Relaxed crystal structures

Ce2PON (P3m1), relaxed in r2SCAN:
{"group": "P3m1", "cell": {"a": 3.918, "c": 6.722}, "sites": [["Ce", "1a", 0, 0, 0], ["Ce", "1b", "1/3", "2/3", 0.4372], ["P", "1c", "2/3", "1/3", 0.7152], ["O", "1a", 0, 0, 0.3512], ["N", "1b", "1/3", "2/3", 0.0989]]}

Hf2PON (P3m1), relaxed in r2SCAN:
{"group": "P3m1", "cell": {"a": 3.589, "c": 6.297}, "sites": [["Hf", "1a", 0, 0, 0], ["Hf", "1b", "1/3", "2/3", 0.44], ["P", "1c", "2/3", "1/3", 0.7117], ["O", "1a", 0, 0, 0.3529], ["N", "1b", "1/3", "2/3", 0.099]]}

B2PN (P3m1), relaxed in r2SCAN:
{"group": "P3m1", "cell": {"a": 2.891, "c": 4.859}, "sites": [["B", "1a", 0, 0, 0], ["N", "1a", 0, 0, 0.329], ["B", "1b", "1/3", "2/3", 0.4314], ["P", "1b", "1/3", "2/3", 0.8378]]}

BP (P3m1), relaxed in r2SCAN:
{"group": "P3m1", "cell": {"a": 3.201, "c": 13.149}, "sites": [["B", "1a", 0, 0, 0], ["P", "1a", 0, 0, 0.1508], ["B", "1b", "1/3", "2/3", 0.2011], ["P", "1b", "1/3", "2/3", 0.3503], ["B", "1c", "2/3", "1/3", 0.4001], ["P", "1c", "2/3", "1/3", 0.5494], ["B", "1a", 0, 0, 0.5993], ["P", "1a", 0, 0, 0.7485], ["B", "1b", "1/3", "2/3", 0.7986], ["P", "1b", "1/3", "2/3", 0.9496]]}

Si3BC3P (P3m1), relaxed in r2SCAN:
{"group": "P3m1", "cell": {"a": 3.111, "c": 10.282}, "sites": [["B", "1b", "1/3", "2/3", 0], ["C", "1b", "1/3", "2/3", 0.1613], ["Si", "1c", "2/3", "1/3", 0.2205], ["C", "1c", "2/3", "1/3", 0.4071], ["Si", "1b", "1/3", "2/3", 0.4646], ["C", "1b", "1/3", "2/3", 0.6509], ["Si", "1a", 0, 0, 0.7087], ["P", "1a", 0, 0, 0.9302]]}

SiB3CP3 (P3m1), relaxed in r2SCAN:
{"group": "P3m1", "cell": {"a": 3.171, "c": 10.519}, "sites": [["B", "1b", "1/3", "2/3", 0], ["C", "1b", "1/3", "2/3", 0.1604], ["Si", "1c", "2/3", "1/3", 0.2127], ["P", "1c", "2/3", "1/3", 0.4323], ["B", "1b", "1/3", "2/3", 0.4952], ["P", "1b", "1/3", "2/3", 0.6818], ["B", "1a", 0, 0, 0.7445], ["P", "1a", 0, 0, 0.9325]]}

Al3BPN3 (P3m1), relaxed in r2SCAN:
{"group": "P3m1", "cell": {"a": 3.128, "c": 10.323}, "sites": [["B", "1b", "1/3", "2/3", 0], ["N", "1b", "1/3", "2/3", 0.1548], ["Al", "1c", "2/3", "1/3", 0.2111], ["N", "1c", "2/3", "1/3", 0.3946], ["Al", "1b", "1/3", "2/3", 0.4525], ["N", "1b", "1/3", "2/3", 0.6369], ["Al", "1a", 0, 0, 0.696], ["P", "1a", 0, 0, 0.9276]]}

Si4BC4P (P3m1), relaxed in r2SCAN:
{"group": "P3m1", "cell": {"a": 3.104, "c": 12.8}, "sites": [["B", "1b", "1/3", "2/3", 0], ["C", "1b", "1/3", "2/3", 0.1293], ["Si", "1c", "2/3", "1/3", 0.1769], ["C", "1c", "2/3", "1/3", 0.3261], ["Si", "1a", 0, 0, 0.3731], ["C", "1a", 0, 0, 0.5223], ["Si", "1b", "1/3", "2/3", 0.5698], ["C", "1b", "1/3", "2/3", 0.7194], ["Si", "1a", 0, 0, 0.7662], ["P", "1a", 0, 0, 0.9437]]}

B4AsP3 (P3m1), relaxed in r2SCAN:
{"group": "P3m1", "cell": {"a": 3.243, "c": 10.67}, "sites": [["B", "1b", "1/3", "2/3", 0], ["P", "1b", "1/3", "2/3", 0.1823], ["B", "1c", "2/3", "1/3", 0.2433], ["P", "1c", "2/3", "1/3", 0.4297], ["B", "1b", "1/3", "2/3", 0.4911], ["P", "1b", "1/3", "2/3", 0.6751], ["B", "1a", 0, 0, 0.7347], ["As", "1a", 0, 0, 0.931]]}

B4AsP3 (P-43m), relaxed in r2SCAN:
{"group": "P-43m", "cell": {"a": 4.597}, "sites": [["As", "1a", 0, 0, 0], ["P", "3c", 0, 0.5, 0.5], ["B", "4e", 0.2561, 0.2561, 0.2561]]}
